Relaxed surfaces of MnBi2S4 (C2/m)

Miller indices refer to the conventional cell with roughly a = 12.8 Å, b = 3.9 Å, c = 14.8 Å, beta = 116.0°. A slab's termination, or an adsorbate's site, needn't be the most stable one. Unless it was free, the lattice is the bulk crystal's, which may come from another functional.

A (001) slab (8 Bi, 4 Mn and 16 S atoms), relaxed in r2SCAN+rVV10 with the first 10 atoms held:
28
Lattice="6.6084 0 0 2.3042 7.4565 0 0 0 25.7362" pbc="T T F"
S 5.1 0.466 10.298
S 6.252 4.194 10.298
Bi 3.818 2.904 11.346
Bi 4.97 6.633 11.346
S 1.552 1.562 11.965
S 2.705 5.291 11.965
S 5.12 2.502 13.945
S 6.272 6.23 13.945
Bi 6.303 0.094 14.353
Bi 7.455 3.823 14.353
S 6.373 2.111 7.304
S 7.525 5.839 7.304
Bi 4.18 0.746 7.879
Bi 5.332 4.474 7.879
S 2.779 3.223 8.933
S 3.931 6.951 8.933
Mn 0.731 1.814 9.589
Mn 1.883 5.542 9.589
S 2.05 1.409 15.643
S 3.202 5.137 15.643
Mn 4.32 2.751 16.29
Mn 5.472 6.48 16.29
S 5.314 0.4 16.767
S 6.467 4.128 16.767
Bi 1.168 1.681 18.026
Bi 2.32 5.41 18.026
S 3.391 3.037 18.578
S 4.543 6.765 18.578

A (31-1) slab (16 Bi, 8 Mn and 32 S atoms), relaxed in r2SCAN+rVV10 with the first 28 atoms held:
56
Lattice="8.6096 0 0 1.3011 13.3356 0 0 0 24.7667" pbc="T T F"
S 5.647 8.865 10.075
Bi 8.325 8.479 10.297
S 2.363 7.18 10.646
S 2.025 10.909 10.552
Bi 4.648 11.549 10.712
S 7.401 12.603 10.706
Mn 0 0 10.961
Mn 4.955 6.668 10.961
S 2.51 0.733 11.217
Bi 5.262 1.786 11.21
S 7.547 6.156 11.277
S 7.886 2.426 11.37
Bi 1.586 4.857 11.625
S 4.263 4.471 11.848
S 8.3 9.177 12.919
Bi 2.368 8.791 13.141
S 4.678 11.221 13.397
S 5.016 7.492 13.49
Bi 7.301 11.862 13.556
S 1.444 12.915 13.55
Mn 2.653 0.312 13.806
Mn 7.608 6.98 13.806
S 5.163 1.045 14.061
Bi 7.915 2.098 14.055
S 1.591 6.468 14.121
S 1.929 2.739 14.215
Bi 4.239 5.169 14.47
S 6.916 4.783 14.692
S 2.925 8.439 7.174
Bi 5.431 8.179 7.555
S 7.99 10.573 7.813
S 8.365 6.875 7.857
Bi 1.847 11.133 7.91
S 4.85 12.273 7.942
Mn 2.251 6.431 8.3
Mn 7.329 12.897 8.299
S 8.514 0.345 8.435
Bi 2.625 1.288 8.492
S 4.89 5.845 8.494
S 5.25 2.003 8.561
Bi 7.485 4.751 8.942
S 1.594 4.153 9.053
S 2.359 9.494 15.714
Bi 5.079 8.896 15.825
S 7.314 11.645 16.206
S 7.673 7.803 16.273
Bi 1.329 12.359 16.274
S 4.05 13.302 16.332
Mn 5.235 0.75 16.468
Mn 1.702 7.216 16.466
S 7.714 1.374 16.825
Bi 2.108 2.514 16.856
S 4.198 6.772 16.91
S 4.574 3.075 16.953
Bi 7.133 5.468 17.212
S 1.029 5.208 17.592

A (51-5) slab (24 Bi, 12 Mn and 48 S atoms), relaxed in r2SCAN+rVV10 with the first 34 atoms held:
84
Lattice="11.6204 0 0 -3.4117 14.2657 0 0 0 27.9321" pbc="T T F"
S 6.189 9.238 11.336
Bi 3.238 2.57 11.507
S 2.662 5.144 11.573
S 5.856 3.638 12.419
Bi 5.28 6.211 12.485
S -1.083 13.809 12.656
Bi 1.516 13.077 12.822
S 8.944 1.587 12.874
Mn 8.431 3.999 12.981
S -2.38 10.372 12.996
Mn 6.725 11.132 12.981
S 4.211 11.892 12.966
S 7.918 6.411 13.088
Bi 0.314 9.187 13.14
S 2.913 8.455 13.306
Bi -0.038 1.787 13.477
S -0.614 4.361 13.543
S 2.58 2.854 14.389
Bi 2.004 5.428 14.455
S 7.262 13.026 14.626
S 5.668 0.804 14.845
Bi -1.76 12.293 14.792
S 0.935 11.108 14.936
Mn 5.155 3.216 14.951
S 5.964 9.589 14.966
Mn 3.449 10.348 14.951
S 4.642 5.628 15.058
Bi 8.658 8.404 15.111
S -0.363 7.671 15.276
Bi 8.307 1.003 15.447
S 7.731 3.577 15.513
S 10.924 2.071 16.359
Bi 10.348 4.644 16.425
S 3.986 12.242 16.596
S 1.08 10.865 7.402
Bi -1.285 11.565 7.394
S 0.832 5.289 8.4
Bi 0.565 7.81 8.788
S 3.968 3.192 8.935
S -0.868 13.435 9.015
S 3.095 7.936 9.087
S 4.094 11.896 9.126
Mn 1.475 12.536 9.149
Mn 3.134 5.471 9.209
S -2.152 10 9.341
Bi 6.853 10.68 9.307
S 6.038 5.979 9.674
Bi 6.407 3.463 9.779
S 9.218 4.373 10.517
S 5.632 0.255 10.622
Bi 8.614 6.84 10.613
Mn 0.138 4.655 10.745
S 0.666 2.263 10.922
Mn -1.625 12.024 10.936
S 7.448 12.546 10.908
Bi 4.735 13.626 10.945
Bi 3.499 9.853 11.022
S 0.887 11.091 11.09
S -0.274 7.135 11.194
S 2.24 0.079 16.739
S -2.333 10.389 16.842
Bi 6.676 11.628 16.91
S 1.3 4.952 17.01
Bi 5.439 7.854 16.987
S 2.727 8.934 17.024
Mn 0.179 9.455 16.996
Mn 1.828 2.559 17.187
Bi 4.971 0.374 17.319
S 7.953 6.959 17.311
S 4.368 2.842 17.415
Bi 7.179 3.751 18.153
S 7.548 1.235 18.257
Bi 3.321 10.8 18.624
S 0.707 11.479 18.591
Mn 10.452 1.744 18.724
Mn 8.7 8.944 18.783
S 6.08 9.584 18.806
S 7.079 13.545 18.846
S -0.578 8.043 18.917
S 9.618 4.022 18.997
Bi -2.01 13.671 19.146
S 1.134 1.927 19.532
Bi -0.161 9.914 20.538
S -2.526 10.613 20.53

A (10-2) slab (24 Bi, 12 Mn and 48 S atoms), relaxed in r2SCAN+rVV10:
84
Lattice="7.8044 0 0 -3.9022 23.0909 0 0 0 24.5806" pbc="T T F"
S -1.911 22.091 7.266
S 1.992 22.091 7.266
S 0.014 2.36 7.365
S 3.916 2.36 7.365
S -2.186 18.38 7.753
S 1.716 18.38 7.753
S -2.357 14.316 7.968
S 1.545 14.316 7.968
Bi -0.124 16.663 8.246
Bi 3.778 16.663 8.246
Mn 1.963 1.134 8.409
Mn 5.866 1.134 8.409
Mn -0.411 13.136 8.65
Mn 3.491 13.136 8.65
Bi 0.089 20.918 8.658
Bi 3.992 20.918 8.658
S -1.789 10.924 8.809
S 2.113 10.924 8.809
Bi 0.029 4.234 9.021
Bi 3.931 4.234 9.021
Bi -0.061 8.759 9.207
Bi 3.842 8.759 9.207
S 2.007 6.935 9.825
S 5.909 6.935 9.825
S 0.036 0.057 10.128
S 3.938 0.057 10.128
S 1.985 3.027 10.295
S 5.887 3.027 10.295
S -0.026 17.023 10.9
S 3.876 17.023 10.9
S -1.948 20.206 10.927
S 1.954 20.206 10.927
S -0.061 13.302 11.11
S 3.841 13.302 11.11
Bi 1.906 11.514 11.402
Bi 5.808 11.514 11.402
S -0.004 9.247 11.74
S 3.898 9.247 11.74
Bi -1.953 22.485 12.113
Bi 1.949 22.485 12.113
Mn 1.951 7.582 12.29
Mn 5.853 7.582 12.29
Mn 0 19.127 12.29
Mn 3.902 19.127 12.29
Bi -1.949 15.77 12.467
Bi 1.953 15.77 12.467
S 0.004 5.917 12.84
S 3.907 5.917 12.84
Bi 1.996 3.649 13.179
Bi 5.899 3.649 13.179
S 0.061 1.862 13.471
S 3.963 1.862 13.471
S -1.954 18.048 13.653
S 1.948 18.048 13.653
S 0.026 21.231 13.681
S 3.928 21.231 13.681
S -1.985 12.136 14.286
S 1.918 12.136 14.286
S -0.036 15.107 14.452
S 3.866 15.107 14.452
S 1.895 8.229 14.756
S 5.797 8.229 14.756
Bi 0.061 6.404 15.373
Bi 3.963 6.404 15.373
Bi -0.029 10.929 15.559
Bi 3.873 10.929 15.559
S 1.789 4.24 15.772
S 5.691 4.24 15.772
Mn 0.411 2.027 15.931
Mn 4.313 2.027 15.931
Bi -0.089 17.336 15.923
Bi 3.813 17.336 15.923
Mn -1.963 14.029 16.171
Mn 1.939 14.029 16.171
Bi 0.124 21.592 16.335
Bi 4.026 21.592 16.335
S 2.357 0.848 16.613
S 6.259 0.848 16.613
S -1.716 19.875 16.828
S 2.186 19.875 16.828
S -0.014 12.804 17.216
S 3.889 12.804 17.216
S -1.992 16.163 17.315
S 1.911 16.163 17.315
